Relaxed point defects in In3GaSe3 (Pnnm)

Each is one defect in a periodic cell, named by the atoms that it adds and removes. Nearby atoms may have rearranged, and its site needn't be the most stable one. Unless it was free, the lattice is the bulk crystal's, which may come from another functional.

Ga in place of one Se atom (Ga13In36Se35, charge +1), relaxed in r2SCAN:
84
Lattice="0 0 -11.9613 0 -12.342 0 -15.5248 0 0" pbc="T T T"
Se -13.956 -10.386 -11.954
In -4.47 -8.194 -11.952
Ga -14.853 -8.044 -11.957
In -11.251 -4.142 -11.959
Se -7.116 -1.579 -11.96
In -8.779 -7.037 -11.95
Se -12.075 -1.653 -11.949
In -1.097 -11.013 -9.986
In -12.136 -10.316 -9.979
Se -6.321 -8.261 -9.988
Se -0.823 -8.062 -9.969
Se -11.21 -7.843 -9.997
Se -4.24 -4.442 -9.98
Se -14.715 -4.338 -9.976
Se -9.371 -4.236 -10.007
In -3.307 -1.949 -9.973
In -4.858 -11.95 -9.867
Ga -8.544 -1.88 -9.878
In -14.481 -1.345 -9.948
In -10.659 -0.354 -9.932
Ga -7.167 -10.651 -9.765
Se -3.437 -10.566 -7.956
Se -13.946 -10.39 -7.992
In -4.468 -8.117 -8.011
Ga -14.844 -8.044 -7.986
In -12.706 -6.539 -7.998
In -2.82 -5.836 -7.967
In -6.626 -4.847 -7.974
Ga -0.66 -4.343 -7.972
In -11.172 -4.192 -7.981
Se -1.518 -1.984 -7.963
Se -6.984 -1.915 -7.971
Se -12.045 -1.69 -7.959
Se -8.624 -10.496 -7.851
In -8.849 -7.481 -7.927
In -4.867 -11.933 -5.982
In -1.049 -11.015 -6.034
Ga -7.06 -10.504 -5.961
In -12.159 -10.35 -5.975
Se -6.211 -8.137 -5.968
Se -0.799 -8.064 -5.984
Se -11.288 -7.852 -5.978
Se -4.26 -4.455 -5.98
Se -14.683 -4.331 -5.992
Se -9.372 -4.235 -5.98
In -3.349 -1.961 -5.983
Ga -8.485 -1.897 -5.98
In -14.442 -1.331 -5.956
In -10.572 -0.324 -5.979
Se -3.375 -10.565 -4.057
Se -8.62 -10.509 -4.07
Se -13.951 -10.378 -3.963
In -4.428 -8.125 -3.95
Ga -14.849 -8.039 -3.977
In -8.855 -7.508 -4.009
In -12.718 -6.521 -3.968
In -2.812 -5.827 -3.998
In -6.642 -4.865 -3.994
Ga -0.653 -4.339 -4.002
In -11.174 -4.178 -3.981
Se -1.511 -1.988 -4.011
Se -6.996 -1.918 -3.987
Se -12.017 -1.663 -3.963
In -4.827 -11.944 -2.153
Ga -7.114 -10.638 -2.179
Ga -8.543 -1.877 -2.07
In -1.091 -11.012 -1.978
In -12.152 -10.304 -1.976
Se -6.286 -8.252 -1.983
Se -0.821 -8.059 -1.982
Se -11.224 -7.836 -1.977
Se -4.242 -4.448 -1.986
Se -14.711 -4.331 -2.001
Se -9.375 -4.225 -1.954
In -3.307 -1.952 -2.008
In -14.48 -1.333 -2.018
In -10.647 -0.326 -1.984
Ga -7.98 -11.416 -0.006
Se -3.544 -10.669 -0.013
In -12.717 -6.534 0.001
In -2.826 -5.881 -0.007
In -6.46 -4.652 0.001
Ga -0.678 -4.359 -0.006
Se -1.507 -1.996 -0.006

Ga in place of one Se atom (Ga13In36Se35, charge +3), loosely relaxed in r2SCAN:
84
Lattice="0 0 -11.9613 0 -12.342 0 -15.5248 0 0" pbc="T T T"
Ga -15.461 -12.288 -11.939
In -3.182 -2.037 -10.373
In -1.498 -10.77 -10.144
Se -14.818 -4.271 -10.08
In -14.163 -1.612 -10.099
In -4.997 -12.174 -9.964
Se -0.84 -8.085 -10.033
Ga -7.118 -10.588 -9.944
In -12.072 -10.378 -9.883
Se -6.311 -8.211 -9.885
Se -11.214 -7.888 -9.931
Se -4.322 -4.416 -9.939
Se -9.324 -4.271 -9.906
Ga -8.426 -1.936 -9.945
In -10.518 -0.365 -9.931
Se -1.485 -1.891 -8.176
Se -3.404 -10.719 -8.097
Se -14.087 -10.482 -8.075
Se -12.222 -1.693 -8.104
In -4.312 -8.193 -8.041
Ga -14.889 -8.099 -7.986
In -12.757 -6.575 -8.003
In -2.831 -5.789 -8.028
Ga -0.704 -4.26 -7.995
In -11.291 -4.179 -8.035
Se -8.595 -10.504 -7.904
In -6.615 -4.86 -7.898
Se -6.946 -1.909 -7.937
In -8.873 -7.467 -7.847
In -4.973 -12.169 -5.954
In -1.126 -11.046 -5.97
Ga -7.017 -10.503 -6
In -12.388 -10.398 -6.001
Se -6.046 -8.224 -5.991
Se -0.857 -8.087 -5.991
Se -11.435 -7.908 -5.992
Se -4.119 -4.421 -5.989
Se -14.755 -4.28 -5.995
Se -9.533 -4.144 -5.995
Ga -8.5 -1.894 -5.99
In -3.13 -1.948 -5.97
In -14.478 -1.324 -5.991
In -10.359 -0.019 -5.947
Se -8.588 -10.541 -4.077
In -8.859 -7.498 -4.109
In -6.609 -4.846 -4.112
Se -6.938 -1.914 -4.051
Ga -14.892 -8.091 -3.999
In -12.757 -6.566 -3.979
Ga -0.695 -4.272 -3.975
In -11.28 -4.174 -3.953
Se -3.432 -10.701 -3.883
Se -14.073 -10.467 -3.919
In -4.335 -8.177 -3.925
In -2.839 -5.783 -3.945
Se -12.188 -1.673 -3.882
Se -1.462 -1.895 -3.771
In -12.067 -10.374 -2.109
Se -6.332 -8.233 -2.087
Se -11.219 -7.884 -2.053
Se -9.317 -4.272 -2.076
In -4.973 -12.225 -1.977
Ga -7.1 -10.628 -2.026
Se -0.84 -8.107 -1.952
Se -4.327 -4.385 -2.039
Ga -8.424 -1.933 -2.03
In -10.516 -0.36 -2.044
Se -14.799 -4.294 -1.903
In -14.198 -1.605 -1.898
In -1.501 -10.817 -1.842
In -3.105 -2.054 -1.523
Se -8.583 -10.588 -0.002
Se -3.708 -10.55 0.001
Se -13.779 -10.35 -0.015
In -4.66 -8.083 -0.013
Ga -14.812 -8.033 -0.016
In -8.821 -7.608 -0.007
In -12.613 -6.593 -0.01
In -3.083 -5.776 -0.019
In -6.71 -4.898 -0.031
In -11.02 -4.281 -0.011
Ga -0.926 -4.229 -0.021
Se -6.965 -1.972 -0.01
Se -11.911 -1.759 -0.009

Ga in place of one Se atom (Ga13In36Se35, charge -1), loosely relaxed in r2SCAN:
84
Lattice="0 0 -11.9613 0 -12.342 0 -15.5248 0 0" pbc="T T T"
Se -3.549 -10.646 -11.96
In -4.443 -8.169 -11.954
Se -12.042 -1.694 -11.956
Ga -8.457 -11.406 -11.937
In -8.603 -7.07 -11.921
In -10.465 -0.203 -10.182
In -1.11 -11.03 -10.011
Se -6.281 -8.21 -9.984
Se -0.825 -8.053 -9.972
Se -11.231 -7.871 -9.981
Se -4.281 -4.405 -9.991
Se -14.71 -4.31 -9.989
Se -9.361 -4.292 -9.987
In -3.336 -1.897 -9.977
Ga -7.215 -10.6 -9.928
In -12.194 -10.349 -9.945
In -14.379 -1.327 -9.934
In -4.921 -11.897 -9.838
Ga -8.532 -1.926 -9.846
Se -3.387 -10.551 -7.951
Se -14.012 -10.389 -7.965
In -4.423 -8.116 -8.01
Ga -14.868 -8.03 -7.969
In -12.694 -6.571 -7.991
In -2.827 -5.789 -7.994
In -6.65 -4.896 -7.972
Ga -0.668 -4.291 -7.995
In -11.18 -4.205 -7.966
Se -1.522 -1.953 -7.985
Se -12.01 -1.723 -8.001
Se -8.581 -10.484 -7.862
In -8.864 -7.545 -7.909
Se -6.957 -1.969 -7.944
In -4.832 -11.903 -5.977
In -0.99 -11.074 -5.962
Ga -7.044 -10.488 -5.967
In -12.195 -10.436 -5.97
Se -6.165 -8.121 -5.974
Se -0.841 -8.027 -5.979
Se -11.308 -7.93 -5.978
Se -4.238 -4.446 -5.984
Se -14.714 -4.332 -5.998
Se -9.364 -4.282 -5.981
Ga -8.466 -1.939 -5.976
In -3.322 -1.948 -5.992
In -14.282 -1.398 -5.998
In -10.617 -0.436 -5.955
Se -8.575 -10.496 -4.061
Se -3.391 -10.562 -4.014
Se -14.038 -10.395 -3.995
Ga -14.879 -8.026 -3.989
In -8.872 -7.559 -4.003
In -12.696 -6.583 -3.963
In -2.801 -5.798 -3.996
In -6.653 -4.924 -4.02
Ga -0.658 -4.28 -3.986
In -11.204 -4.208 -4.014
Se -6.938 -1.983 -4.032
Se -1.499 -1.936 -4.013
Se -12.054 -1.743 -3.962
In -4.403 -8.12 -3.946
Ga -8.549 -1.926 -2.152
In -4.938 -11.921 -2.107
Ga -7.213 -10.578 -1.99
In -12.201 -10.365 -2.032
Se -6.262 -8.205 -1.975
Se -0.834 -8.046 -1.978
Se -11.239 -7.883 -1.984
Se -4.262 -4.425 -1.992
Se -14.707 -4.304 -1.99
Se -9.369 -4.295 -1.998
In -3.324 -1.911 -2.023
In -14.365 -1.321 -2.018
In -1.119 -11.034 -1.945
In -10.419 -0.156 -1.702
Se -13.982 -10.382 0
Ga -14.856 -8.038 0.001
In -12.684 -6.564 -0.002
In -2.848 -5.823 -0.007
In -6.507 -4.523 -0.033
Ga -0.693 -4.306 -0.007
In -11.194 -4.177 -0.013
Se -1.526 -1.956 -0.009
Se -7.148 -1.591 -0.015

Ga in place of one Se atom (Ga13In36Se35, charge -3), loosely relaxed in r2SCAN:
84
Lattice="0 0 -11.9613 0 -12.342 0 -15.5248 0 0" pbc="T T T"
In -4.322 -8.087 -11.951
Ga -14.89 -8.048 -11.95
In -8.852 -7.513 -11.958
In -12.748 -6.537 -11.954
Se -12.059 -1.701 -11.958
Se -13.996 -10.409 -11.94
In -3.129 -1.943 -10.205
In -1.208 -11.199 -10.036
Ga -7.075 -10.489 -9.966
In -12.174 -10.376 -9.96
Se -6.239 -8.106 -9.972
Se -0.836 -8.067 -9.96
Se -11.289 -7.872 -9.969
Se -4.253 -4.414 -9.977
Se -9.348 -4.231 -9.995
Ga -8.447 -1.88 -9.993
In -14.532 -1.417 -9.976
In -10.598 -0.37 -9.976
In -5.003 -12.139 -9.925
Se -14.637 -4.377 -9.898
Se -3.578 -10.62 -7.979
Se -8.608 -10.457 -7.95
Se -13.95 -10.392 -7.953
Ga -14.857 -8.064 -7.986
In -4.434 -8.122 -7.98
In -8.866 -7.498 -7.957
In -12.746 -6.497 -7.978
In -2.846 -5.787 -8.024
In -6.622 -4.843 -8.042
Ga -0.658 -4.323 -7.978
In -11.121 -4.194 -7.972
Se -6.969 -1.904 -7.991
Se -11.964 -1.693 -7.964
Se -1.551 -1.986 -7.929
In -4.951 -11.969 -5.973
In -1.2 -10.992 -6.013
Ga -7.118 -10.484 -5.966
In -12.151 -10.349 -5.959
Se -6.23 -8.118 -5.967
Se -0.817 -8.064 -5.98
Se -11.282 -7.857 -5.973
Se -4.286 -4.468 -5.986
Se -14.685 -4.343 -6.001
Se -9.303 -4.243 -5.987
In -3.385 -1.974 -5.989
Ga -8.459 -1.883 -5.986
In -14.527 -1.308 -6.02
In -10.572 -0.34 -5.99
Se -1.531 -1.973 -4.071
Se -3.535 -10.629 -4
Se -13.99 -10.424 -3.985
Se -8.608 -10.434 -3.982
Ga -14.866 -8.083 -3.963
In -4.399 -8.132 -3.977
In -8.869 -7.488 -3.965
In -12.766 -6.499 -3.965
In -2.831 -5.785 -3.971
Ga -0.652 -4.311 -4.019
In -11.131 -4.202 -4.005
Se -6.971 -1.892 -3.991
Se -11.989 -1.705 -4.011
In -6.589 -4.832 -3.925
Se -14.645 -4.382 -2.09
In -4.988 -12.151 -2.037
Ga -7.061 -10.5 -1.988
In -12.2 -10.39 -1.98
Se -6.204 -8.124 -1.991
Se -0.836 -8.067 -1.974
Se -11.314 -7.887 -1.992
Se -4.22 -4.416 -2.006
Se -9.349 -4.227 -1.984
Ga -8.455 -1.881 -1.99
In -14.5 -1.434 -1.974
In -10.61 -0.376 -2.007
In -1.192 -11.184 -1.92
In -3.099 -1.94 -1.786
Se -3.607 -10.652 -0.001
Se -8.607 -10.433 -0.003
In -2.624 -5.74 -0.004
In -6.52 -4.903 -0.027
In -11.175 -4.197 -0.013
Ga -0.626 -3.889 -0.001
Se -6.941 -1.906 -0.017
Ga -1.196 -1.434 -0.008

Ga in place of one Se atom (Ga13In36Se35, charge +2, atomic moments summing to 0.6 μB), relaxed in r2SCAN:
84
Lattice="0 0 -11.9613 0 -12.342 0 -15.5248 0 0" pbc="T T T"
Se -13.835 -10.361 -11.959
Ga -0.036 -0.017 -11.942
In -3.172 -2.039 -10.388
In -1.474 -10.79 -10.068
Se -14.795 -4.287 -10.057
In -4.998 -12.168 -9.982
Ga -7.115 -10.573 -9.95
Se -0.844 -8.061 -10.008
Se -4.302 -4.429 -9.952
Ga -8.416 -1.929 -9.958
In -14.211 -1.566 -9.994
In -10.52 -0.365 -9.959
In -12.1 -10.381 -9.893
Se -6.303 -8.197 -9.91
Se -11.237 -7.889 -9.936
Se -9.32 -4.265 -9.928
Se -1.522 -1.913 -8.153
Se -3.475 -10.715 -8.052
Se -14.055 -10.45 -8.031
In -4.357 -8.194 -8.026
Ga -14.882 -8.08 -7.975
In -12.746 -6.555 -7.99
In -2.832 -5.814 -8.027
Ga -0.71 -4.269 -7.993
In -11.22 -4.189 -8.009
Se -6.934 -1.913 -7.956
Se -12.113 -1.695 -8.037
Se -8.596 -10.511 -7.927
In -8.876 -7.497 -7.893
In -6.621 -4.871 -7.943
In -4.972 -12.137 -5.968
In -1.136 -11.039 -5.977
Ga -7.051 -10.514 -5.994
In -12.323 -10.376 -5.984
Se -6.109 -8.208 -5.992
Se -0.852 -8.075 -5.981
Se -11.393 -7.89 -5.985
Se -4.166 -4.459 -5.995
Se -14.755 -4.274 -5.995
Se -9.433 -4.198 -5.998
In -3.206 -1.985 -5.978
Ga -8.479 -1.9 -5.998
In -14.461 -1.32 -5.981
In -10.484 -0.176 -5.977
In -8.868 -7.523 -4.068
In -6.623 -4.85 -4.067
Se -8.597 -10.547 -4.05
Ga -14.884 -8.07 -3.989
In -12.746 -6.542 -3.982
In -2.839 -5.798 -3.96
Ga -0.703 -4.269 -3.981
In -11.199 -4.184 -3.976
Se -6.938 -1.915 -4.041
Se -3.479 -10.695 -3.928
Se -14.054 -10.438 -3.933
In -4.37 -8.178 -3.947
Se -12.063 -1.678 -3.95
Se -1.515 -1.912 -3.81
In -12.103 -10.379 -2.069
Se -6.318 -8.212 -2.069
In -4.962 -12.179 -1.97
Ga -7.103 -10.602 -2.026
Se -0.841 -8.063 -1.952
Se -11.246 -7.887 -2.037
Se -4.312 -4.394 -2.035
Se -9.31 -4.266 -2.045
Ga -8.414 -1.925 -2.023
In -14.222 -1.537 -1.998
In -10.513 -0.355 -2.016
In -1.446 -10.817 -1.929
Se -14.779 -4.291 -1.935
In -3.122 -2.04 -1.537
Se -8.59 -10.566 -0.006
Se -3.674 -10.553 -0.002
In -4.618 -8.103 -0.016
Ga -14.829 -8.03 -0.002
In -8.842 -7.59 -0.005
In -12.634 -6.579 -0.004
In -3.05 -5.783 -0.026
In -6.683 -4.902 -0.033
In -11.052 -4.251 -0.008
Ga -0.863 -4.265 -0.026
Se -6.944 -1.97 -0.011
Se -11.938 -1.746 -0.007

Ga in place of one Se atom (Ga13In36Se35, charge -2, atomic moments summing to 0.5 μB), loosely relaxed in r2SCAN:
84
Lattice="0 0 -11.9613 0 -12.342 0 -15.5248 0 0" pbc="T T T"
Se -8.607 -10.424 -11.959
Ga -14.886 -8.066 -11.954
In -12.737 -6.557 -11.953
In -8.852 -7.488 -11.949
In -2.698 -5.711 -11.946
Ga -0.557 -4.065 -11.922
In -1.283 -11.179 -10.132
In -3.122 -1.917 -10.133
In -14.515 -1.515 -10.089
Ga -7.07 -10.48 -9.974
In -12.185 -10.393 -9.967
Se -6.208 -8.106 -9.975
Se -0.84 -8.101 -9.962
Se -11.289 -7.898 -9.966
Se -9.34 -4.231 -9.979
Ga -8.449 -1.883 -9.984
In -10.603 -0.38 -9.971
In -5.013 -12.134 -9.909
Se -14.616 -4.432 -9.865
Se -4.244 -4.372 -9.948
Se -3.544 -10.624 -7.986
Se -13.988 -10.434 -7.979
Se -8.604 -10.448 -7.963
Ga -14.866 -8.088 -7.985
In -4.414 -8.131 -7.978
In -12.739 -6.535 -7.973
In -2.851 -5.78 -7.994
In -6.626 -4.849 -8.024
In -11.134 -4.212 -7.968
Se -6.969 -1.902 -7.985
Se -12.003 -1.717 -7.982
In -8.875 -7.506 -7.948
Ga -0.66 -4.326 -7.939
Se -1.509 -1.971 -7.903
In -4.949 -11.96 -5.972
In -1.2 -10.997 -6.001
Ga -7.115 -10.471 -5.977
In -12.181 -10.374 -5.983
Se -6.222 -8.109 -5.979
Se -0.832 -8.067 -5.977
Se -11.293 -7.887 -5.973
Se -4.271 -4.445 -5.972
Se -14.686 -4.345 -5.976
Se -9.311 -4.231 -5.984
In -3.358 -1.953 -5.992
Ga -8.462 -1.875 -5.986
In -14.513 -1.297 -5.994
In -10.605 -0.366 -5.999
Se -1.491 -1.957 -4.089
Se -3.539 -10.583 -4.008
Se -13.986 -10.412 -3.984
Se -8.602 -10.429 -3.982
Ga -14.867 -8.075 -3.975
In -4.412 -8.094 -3.984
In -8.878 -7.477 -3.97
In -12.752 -6.515 -3.969
Ga -0.644 -4.318 -3.991
In -11.136 -4.198 -4.002
Se -6.972 -1.884 -3.993
Se -12.015 -1.709 -3.992
In -2.844 -5.749 -3.942
In -6.573 -4.818 -3.934
In -4.996 -12.051 -2.051
Se -14.613 -4.395 -2.076
In -1.193 -11.173 -1.952
Ga -7.087 -10.458 -1.983
In -12.191 -10.383 -1.99
Se -6.203 -8.094 -1.99
Se -0.829 -8.069 -1.979
Se -11.299 -7.887 -1.991
Se -4.183 -4.301 -1.978
Se -9.346 -4.221 -1.991
Ga -8.458 -1.873 -1.987
In -10.606 -0.365 -2.028
In -3.096 -1.799 -1.878
In -14.527 -1.458 -1.919
Se -3.62 -10.614 -0.006
Se -13.989 -10.421 0
In -4.349 -8.073 -0.001
In -6.499 -4.849 -0.043
In -11.154 -4.218 -0.005
Se -6.947 -1.892 -0.012
Se -12.042 -1.721 -0.005
Ga -1.234 -1.685 -0.022

Se in place of one In atom (Ga12In35Se37, charge +1), loosely relaxed in r2SCAN:
84
Lattice="0 0 -11.9613 0 -12.342 0 -15.5248 0 0" pbc="T T T"
Se -1.68 -2.104 -11.95
Se -6.951 -1.854 -11.96
Se -13.884 -10.485 -11.903
Ga -14.774 -8.163 -11.869
In -12.692 -6.566 -11.911
In -6.648 -4.782 -11.887
In -11.128 -4.212 -11.938
Se -12.01 -1.719 -11.933
Se -14.946 -4.521 -10.077
In -4.872 -11.868 -10.005
Ga -7.027 -10.377 -10.005
Se -6.103 -7.983 -9.992
Se -9.305 -4.225 -9.956
Ga -8.421 -1.861 -9.952
In -14.458 -1.483 -10.002
In -1.051 -11.069 -9.932
In -12.09 -10.386 -9.913
Se -0.799 -8.161 -9.932
Se -11.228 -7.892 -9.939
Se -4.41 -4.413 -9.935
In -3.509 -1.983 -9.922
In -10.571 -0.387 -9.931
Se -3.481 -10.611 -7.971
Se -8.511 -10.395 -8.009
Ga -14.836 -8.083 -7.951
In -8.835 -7.427 -7.979
In -12.693 -6.559 -7.964
In -2.972 -5.71 -8.021
In -6.636 -4.764 -7.988
Ga -0.797 -4.303 -7.983
In -11.123 -4.21 -7.972
Se -1.601 -1.927 -8.01
Se -6.944 -1.835 -7.952
Se -12.014 -1.72 -7.955
Se -13.926 -10.421 -7.939
In -4.347 -8.126 -7.943
In -4.935 -11.955 -5.984
In -1.069 -11.021 -5.976
In -12.119 -10.381 -5.951
Ga -7.067 -10.439 -5.991
Se -6.201 -8.094 -5.999
Se -11.251 -7.876 -5.962
Se -4.329 -4.404 -5.958
Se -14.749 -4.289 -6.05
Se -9.341 -4.221 -5.952
Ga -8.424 -1.867 -5.954
In -3.375 -1.943 -5.988
In -14.434 -1.318 -6.021
In -10.586 -0.389 -5.956
Se -0.787 -8.075 -5.938
In -4.371 -8.153 -4.056
In -2.796 -5.85 -4.134
In -6.791 -4.903 -4.054
Ga -0.712 -4.281 -4.069
Se -3.465 -10.62 -3.997
Se -13.933 -10.436 -3.964
Se -8.543 -10.421 -3.97
Ga -14.81 -8.092 -3.964
In -8.938 -7.508 -3.983
In -12.704 -6.536 -3.966
In -11.156 -4.179 -3.974
Se -6.929 -1.897 -3.961
Se -1.564 -1.937 -3.987
Se -12.058 -1.694 -3.964
In -4.904 -11.85 -1.982
In -1.055 -11.129 -1.97
In -12.121 -10.38 -1.971
Ga -7.072 -10.379 -1.974
Se -6.147 -8.002 -2.039
Se -11.268 -7.878 -1.983
Se -14.809 -4.425 -2.029
Se -9.347 -4.223 -1.988
Ga -8.436 -1.878 -1.987
In -3.385 -1.89 -2.006
In -10.581 -0.381 -1.986
Se -0.717 -8.248 -1.904
Se -4.346 -4.41 -1.938
In -14.416 -1.421 -1.946
Se -2.687 -5.99 -1.033
In -4.417 -8.065 -0.055
Ga -0.809 -4.356 -0.114
Se -3.382 -10.478 -0.017
Se -8.546 -10.359 0.001
In -8.879 -7.392 -0.003

Se in place of one In atom (Ga12In35Se37, charge +3), loosely relaxed in r2SCAN:
84
Lattice="0 0 -11.9613 0 -12.342 0 -15.5248 0 0" pbc="T T T"
Se -8.69 -10.496 -11.957
In -2.758 -5.904 -11.959
In -11.039 -4.149 -11.958
Se -12.038 -1.71 -11.954
In -6.62 -4.893 -11.942
In -4.804 -11.788 -10.071
Ga -7.098 -10.451 -10.09
In -12.091 -10.392 -9.953
Se -0.73 -8.048 -9.963
Se -4.236 -4.429 -10.038
Ga -8.406 -1.913 -9.982
In -3.323 -1.91 -10.037
In -14.428 -1.308 -9.956
In -10.558 -0.413 -9.989
In -1.1 -10.93 -9.875
Se -14.652 -4.378 -9.925
Se -9.304 -4.269 -9.932
Se -11.218 -7.852 -9.809
Se -6.957 -7.968 -9.634
In -9.133 -8.354 -8.153
In -12.933 -6.204 -8.084
Se -8.51 -10.895 -7.985
Se -3.598 -10.447 -8.016
In -4.734 -8.022 -8.014
In -2.944 -5.805 -8.002
In -6.581 -4.755 -7.973
Ga -0.741 -4.351 -7.973
Se -1.53 -1.973 -8.028
Se -6.887 -1.855 -8.004
Se -12.009 -1.659 -7.953
Se -13.839 -10.308 -7.909
Ga -14.816 -8.03 -7.924
In -11.068 -4.117 -7.934
In -4.775 -11.954 -5.985
In -1.109 -10.955 -5.999
Ga -6.98 -10.596 -5.974
In -11.967 -10.363 -5.98
Se -6.485 -8.169 -5.955
Se -0.827 -8.036 -5.99
Se -10.627 -7.878 -5.98
Se -4.249 -4.399 -5.972
Se -14.775 -4.277 -5.983
Se -9.253 -4.281 -5.983
In -3.261 -1.954 -5.989
Ga -8.36 -1.92 -5.98
In -14.438 -1.292 -5.982
In -10.52 -0.435 -5.983
Se -13.86 -10.332 -4.062
Ga -14.816 -8.045 -4.057
Se -8.509 -10.894 -3.969
Se -3.563 -10.457 -3.954
In -6.597 -4.764 -3.966
Ga -0.736 -4.346 -3.987
In -11.06 -4.128 -4.027
Se -6.89 -1.855 -3.963
Se -12.005 -1.673 -3.999
In -4.695 -8.036 -3.909
In -12.905 -6.241 -3.933
In -2.936 -5.802 -3.949
Se -1.533 -1.965 -3.947
In -9.107 -8.34 -3.828
Se -6.941 -7.977 -2.32
Se -11.227 -7.86 -2.172
In -1.073 -10.923 -2.04
In -12.103 -10.398 -2.02
Se -0.723 -8.041 -2.012
Se -14.639 -4.377 -2.043
Se -9.303 -4.269 -2.023
Ga -8.405 -1.912 -1.978
In -14.415 -1.317 -2.027
In -10.56 -0.416 -1.975
In -4.802 -11.799 -1.915
Ga -7.096 -10.459 -1.866
Se -4.239 -4.437 -1.913
In -3.323 -1.919 -1.931
Se -4.365 -8.057 -0.052
Se -13.88 -10.393 -0.001
Se -3.273 -10.216 -0.012
Ga -14.779 -8.102 -0.005
In -8.915 -7.353 -0.016
In -12.77 -6.368 -0.038
Ga -0.59 -4.398 -0.008
Se -6.922 -1.953 -0.002
Se -1.427 -2.04 -0.004

Se in place of one In atom (Ga12In35Se37, charge -1), loosely relaxed in r2SCAN:
84
Lattice="0 0 -11.9613 0 -12.342 0 -15.5248 0 0" pbc="T T T"
Ga -0.663 -4.323 -11.954
Se -1.541 -1.979 -11.954
Se -12.025 -1.571 -11.955
Se -3.442 -10.742 -11.947
Se -13.903 -10.308 -11.933
In -4.31 -8.247 -11.931
Ga -14.872 -7.99 -11.912
In -11.216 -4.089 -11.927
In -12.837 -6.357 -11.839
In -12.034 -10.168 -9.991
Se -6.182 -8.138 -10.002
Se -4.275 -4.524 -10.004
Se -9.379 -4.18 -9.964
In -3.374 -2.05 -9.985
Ga -8.473 -1.855 -9.969
In -14.389 -1.282 -9.959
In -10.549 -0.242 -9.978
In -4.862 -12.026 -9.916
In -1.028 -11.006 -9.909
Ga -6.955 -10.473 -9.852
Se -0.862 -8.057 -9.923
Se -11.316 -7.64 -9.9
Se -14.721 -4.271 -9.946
Se -3.457 -10.652 -7.957
Se -8.539 -10.44 -7.958
Se -13.898 -10.331 -7.992
In -4.416 -8.177 -7.974
In -8.901 -7.452 -7.965
In -2.833 -5.856 -7.982
In -6.69 -4.834 -8.001
Ga -0.719 -4.301 -7.983
In -11.195 -4.128 -7.957
Se -1.602 -1.964 -7.977
Se -6.959 -1.879 -7.985
Se -11.98 -1.585 -7.986
Ga -14.87 -8.004 -7.943
In -12.726 -6.5 -7.911
In -4.911 -11.989 -5.984
In -0.989 -11.031 -5.981
Ga -7.041 -10.457 -5.968
In -12.141 -10.256 -5.955
Se -0.907 -8.089 -6.009
Se -4.284 -4.511 -5.975
Se -14.742 -4.258 -6.006
Se -9.342 -4.185 -5.983
In -3.406 -2.02 -5.981
Ga -8.445 -1.852 -5.972
In -14.408 -1.274 -6.049
In -10.537 -0.246 -5.988
Se -6.158 -8.124 -5.941
Se -11.243 -7.777 -5.942
In -12.914 -6.339 -4.168
Se -3.373 -10.706 -4.026
Se -8.494 -10.524 -3.972
Se -13.943 -10.318 -3.963
In -4.308 -8.223 -3.985
Ga -14.909 -8.026 -4.032
In -2.794 -5.857 -4.016
In -6.755 -4.939 -3.984
Ga -0.685 -4.297 -4.006
In -11.203 -4.128 -4.039
Se -1.555 -1.961 -4.014
Se -6.957 -1.945 -3.983
Se -12.052 -1.615 -4.036
In -8.944 -7.614 -3.288
Ga -6.869 -10.575 -2.122
Se -11.702 -7.533 -2.061
In -10.608 -0.312 -2.083
In -4.775 -12.083 -2.046
In -0.986 -10.987 -1.98
Se -6.076 -8.222 -1.975
Se -0.82 -8.028 -1.975
Se -4.231 -4.556 -1.992
Se -14.717 -4.273 -2.013
Se -9.457 -4.217 -1.992
In -3.31 -2.095 -1.998
Ga -8.501 -1.893 -2.026
In -14.392 -1.287 -2.014
In -11.964 -10.181 -1.878
Se -9.623 -9.001 -0.6
Se -8.245 -10.883 -0.031
In -2.776 -5.887 -0.009
In -6.717 -4.872 -0.023
Se -6.991 -1.899 -0.028
